Relaxed crystal structures

NaLiO2 (P63/mmc), relaxed in r2SCAN+rVV10:
{"group": "P6_3/mmc", "cell": {"a": 3.261, "c": 8.616}, "sites": [["Na", "2a", 0, 0, 0], ["Li", "2c", "1/3", "2/3", 0.25], ["O", "4f", "1/3", "2/3", 0.6622]]}

YAuO2 (P63/mmc), relaxed in r2SCAN+rVV10:
{"group": "P6_3/mmc", "cell": {"a": 3.539, "c": 12.034}, "sites": [["Au", "2c", "1/3", "2/3", 0.25], ["Y", "2a", 0, 0, 0], ["O", "4f", "1/3", "2/3", 0.0826]]}

KLiO2 (P63/mmc), relaxed in r2SCAN+rVV10:
{"group": "P6_3/mmc", "cell": {"a": 3.379, "c": 10.135}, "sites": [["K", "2a", 0, 0, 0], ["Li", "2c", "1/3", "2/3", 0.25], ["O", "4f", "1/3", "2/3", 0.6758]]}

AcAgO2 (P63/mmc), relaxed in r2SCAN:
{"group": "P6_3/mmc", "cell": {"a": 3.991, "c": 12.31}, "sites": [["Ag", "2c", "1/3", "2/3", 0.25], ["Ac", "2a", 0, 0, 0], ["O", "4f", "1/3", "2/3", 0.0848]]}

KYO2 (P63/mmc), relaxed in r2SCAN+rVV10:
{"group": "P6_3/mmc", "cell": {"a": 3.44, "c": 12.355}, "sites": [["K", "2c", "1/3", "2/3", 0.25], ["Y", "2a", 0, 0, 0], ["O", "4f", "1/3", "2/3", 0.5936]]}

KAcO2 (P63/mmc), relaxed in r2SCAN:
{"group": "P6_3/mmc", "cell": {"a": 3.841, "c": 12.724}, "sites": [["K", "2c", "1/3", "2/3", 0.25], ["Ac", "2a", 0, 0, 0], ["O", "4f", "1/3", "2/3", 0.598]]}

CsAcO2 (P63/mmc), relaxed in r2SCAN:
{"group": "P6_3/mmc", "cell": {"a": 3.9, "c": 13.864}, "sites": [["Cs", "2c", "1/3", "2/3", 0.25], ["Ac", "2a", 0, 0, 0], ["O", "4f", "1/3", "2/3", 0.5878]]}
